Relaxed structures: I4/mmm In(110) on Pbam Ti9Se2(010)

2 cells of In(110) on 1 of Ti9Se2(010), with [1-11] along [001]; the film is strained by +4.5% and +2.2% in the plane and −5.2% along its normal. The learned potential PET-MAD placed the film on the substrate, for up to three pairs of terminations. DFT then relaxed up to 6 Å on each side of the interface, with the rest of the substrate held and the rest of the film rigid, and the same atoms of each slab alone.

The interface (In10Se4Ti18), relaxed in r2SCAN+rVV10:
32
Lattice="3.4688 0 0 0 6.7962 0 0 0 38.4" pbc="T T F"
Se 1.731 6.756 6.854
Ti 3.464 1.939 7.049
Ti 1.735 4.101 7.732
Ti 3.468 6.102 8.667
Ti 1.734 1.541 9.076
Ti 0.002 3.45 9.737
Ti 1.734 5.303 10.704
Ti 0 0.72 11.072
Ti 1.734 2.741 11.97
Se 1.734 0.122 12.851
Ti 0 4.892 13.044
Ti 0 1.494 14.295
Se 1.734 3.52 14.488
Ti 1.734 6.139 15.37
Ti 0 4.138 16.295
Ti 1.735 1.867 16.622
Ti 0.001 0.129 17.682
Ti 1.735 5.004 18.264
Ti 0.001 2.689 18.627
Ti 1.735 0.642 19.828
Se 1.735 3.332 20.412
Ti 0.001 5.29 20.506
In 0.001 1.119 22.301
In 1.735 5.394 22.898
In 0.001 3.378 24.345
In 1.735 0.508 25.065
In 0.001 2.059 27.042
In 0.001 5.457 27.042
In 1.736 0.354 29.255
In 1.736 3.752 29.255
In 0.002 2.057 31.469
In 0.002 5.455 31.469

The strained slab of I4/mmm In(110) alone (In10), relaxed in r2SCAN+rVV10:
10
Lattice="3.4688 0 0 0 6.7962 0 0 0 22.4" pbc="T T F"
In 3.466 2.364 6.765
In 0.003 5.771 6.774
In 1.746 0.65 9.003
In 1.739 4.042 8.994
In 0.005 2.315 11.208
In 0.005 5.713 11.208
In 1.74 0.61 13.421
In 1.74 4.008 13.421
In 0.006 2.313 15.635
In 0.006 5.712 15.635
